Relaxed surfaces of AgNaAl2Se4 (I-4)

Miller indices refer to the conventional cell with roughly a = 6.2 Å, c = 10.7 Å. A slab's termination, or an adsorbate's site, needn't be the most stable one. Unless it was free, the lattice is the bulk crystal's, which may come from another functional.

A (101) slab (3 Ag, 6 Al, 3 Na and 12 Se atoms), relaxed in r2SCAN+rVV10 with the first 10 atoms held:
24
Lattice="6.2378 0 0 -3.1189 6.0257 0 0 0 29.8933" pbc="T T F"
Se 1.603 4.826 11.809
Ag 3.119 2.797 12.747
Se 1.266 0.943 13.398
Na 0 5.003 14.082
Se 4.635 2.908 14.98
Al 0 1.183 15.416
Se 1.853 5.309 16.14
Al 3.119 3.388 16.75
Se 1.603 1.597 17.146
Ag 0 5.594 18.084
Se 0.916 4.025 7.825
Na 3.145 2.177 8.344
Ag 2.876 5.3 8.561
Se 1.699 0.222 9.775
Al 0.077 4.313 10.002
Se 4.901 2.479 10.702
Al -0.019 0.622 11.424
Se -1.814 3.724 18.694
Na 0.192 2.075 19.598
Se 1.746 5.811 20.19
Al 3.257 3.976 20.776
Al 2.919 0.094 21.417
Se 1.988 2.188 21.71
Se -1.327 4.382 22.402

A (101) slab (3 Ag, 6 Al, 3 Na and 12 Se atoms), relaxed in r2SCAN+rVV10 with the first 10 atoms held:
24
Lattice="6.2378 0 0 -3.1189 6.0257 0 0 0 29.9336" pbc="T T F"
Na 3.119 2.206 11.849
Se 1.516 0.111 12.747
Al 0 4.411 13.183
Se -1.266 2.512 13.908
Al 0 0.591 14.518
Se 1.603 4.826 14.914
Ag 3.119 2.797 15.852
Se 1.266 0.943 16.503
Na 0 5.003 17.186
Se 4.635 2.908 18.084
Se 1.57 3.413 7.426
Al 2.692 1.669 8.411
Se -1.482 5.61 8.387
Al -0.065 3.816 9.088
Se 4.741 1.887 9.517
Ag 3.148 5.836 10.512
Se 1.18 4.112 11.129
Al 0.02 1.216 18.517
Se 1.914 5.31 19.328
Al 3.228 3.364 19.994
Se 1.594 1.603 20.266
Ag -0.424 5.177 20.549
Na 5.568 0.936 21.901
Se -1.878 3.633 21.999

A (102) slab (6 Ag, 12 Al, 6 Na and 24 Se atoms), relaxed in r2SCAN+rVV10 with the first 16 atoms held:
48
Lattice="6.2378 0 0 0 16.1854 0 0 0 25.1289" pbc="T T F"
Se 4.721 13.602 11.384
Al 0 3.285 11.601
Na 0 7.331 11.601
Se 4.385 9.412 11.603
Ag 0 11.377 11.601
Al 0 15.424 11.601
Se 4.972 1.253 11.658
Se 4.635 5.057 11.758
Se 1.603 3.105 13.371
Ag 3.119 0.881 13.588
Al 3.119 4.927 13.588
Se 1.853 6.942 13.645
Al 3.119 8.973 13.588
Na 3.119 13.02 13.588
Se 1.266 15.101 13.591
Se 1.516 10.746 13.745
Se 4.986 2.15 7.043
Se 4.928 6.015 7.42
Se 4.041 14.274 7.424
Na 6.165 12.523 7.704
Se 4.697 9.883 7.782
Al 5.875 3.924 8.063
Al 5.914 7.981 8.232
Ag 5.774 16.077 8.161
Na 3.205 1.552 9.166
Se 1.705 7.865 9.352
Ag 3.321 5.684 9.531
Al 3.194 13.818 9.512
Al 3.136 9.837 9.612
Se 1.335 3.807 9.67
Se 1.834 11.786 9.656
Se 1.542 15.587 9.826
Se 4.712 8.798 15.385
Se 4.361 4.723 15.606
Se 4.99 12.579 15.566
Al 6.235 14.573 15.561
Se 4.737 0.302 15.675
Na 6.202 2.651 15.683
Al 0.108 10.564 15.706
Ag 0.227 6.811 15.77
Al 2.732 0.25 16.809
Ag 2.805 12.097 16.876
Al 2.568 4.341 17.055
Se 1.53 14.552 17.386
Na 2.908 8.209 17.556
Se 1.153 10.378 17.745
Se 1.892 2.194 17.766
Se 1.234 5.899 17.982

A (101) slab (4 Ag, 8 Al, 4 Na and 16 Se atoms), relaxed in r2SCAN+rVV10 with the first 11 atoms held:
32
Lattice="6.2378 0 0 -3.1189 6.0257 0 0 0 35.2305" pbc="T T F"
Na 0 5.003 14.082
Se 4.635 2.908 14.98
Al 0 1.183 15.416
Se 1.853 5.309 16.14
Al 3.119 3.388 16.75
Se 1.603 1.597 17.146
Ag 0 5.594 18.084
Se -1.853 3.74 18.735
Na 0 1.774 19.419
Se 1.516 5.705 20.317
Al 3.119 3.98 20.753
Se 0.985 3.934 7.825
Na 3.165 2.028 8.305
Ag 2.957 5.175 8.585
Se 1.767 0.099 9.818
Al 0.148 4.193 10.008
Se 4.957 2.339 10.631
Al 0.018 0.501 11.438
Se 1.666 4.682 11.83
Ag 3.268 2.692 12.684
Se 1.26 0.961 13.407
Se 1.843 2.08 21.44
Al 3.097 0.155 22.057
Se -1.563 4.432 22.55
Ag 0.069 2.459 23.455
Se 4.438 0.566 23.97
Na 3.323 5.058 25.031
Se 1.827 2.688 25.501
Al 3.316 0.824 26.064
Al -0.138 2.983 26.7
Se -1.045 5.076 27.062
Se 4.998 1.22 27.666

A (101) slab (4 Ag, 8 Al, 4 Na and 16 Se atoms), relaxed in r2SCAN+rVV10 with the first 11 atoms held:
32
Lattice="6.2378 0 0 -3.1189 6.0257 0 0 0 35.2708" pbc="T T F"
Al 0 0.591 14.518
Se 1.603 4.826 14.914
Ag 3.119 2.797 15.852
Se 1.266 0.943 16.503
Na 0 5.003 17.186
Se 4.635 2.908 18.084
Al 0 1.183 18.521
Se 1.853 5.309 19.245
Al 3.119 3.388 19.855
Se 1.603 1.597 20.251
Ag 0 5.594 21.189
Se 1.532 3.383 7.445
Se -1.518 5.59 8.394
Al 2.651 1.65 8.454
Al -0.103 3.798 9.099
Se 4.696 1.882 9.566
Ag 3.111 5.824 10.513
Se 1.147 4.102 11.134
Na 3.139 2.306 11.93
Se 1.509 0.131 12.729
Al -0.017 4.425 13.191
Se -1.258 2.528 13.957
Se -1.842 3.732 21.835
Na 0.103 1.86 22.589
Se 1.512 5.79 23.402
Al 3.152 4.106 23.839
Se 1.951 2.187 24.724
Al 3.259 0.222 25.336
Se -1.504 4.496 25.584
Ag -0.396 2.049 25.915
Se 4.396 0.481 27.34
Na 2.513 3.83 27.26
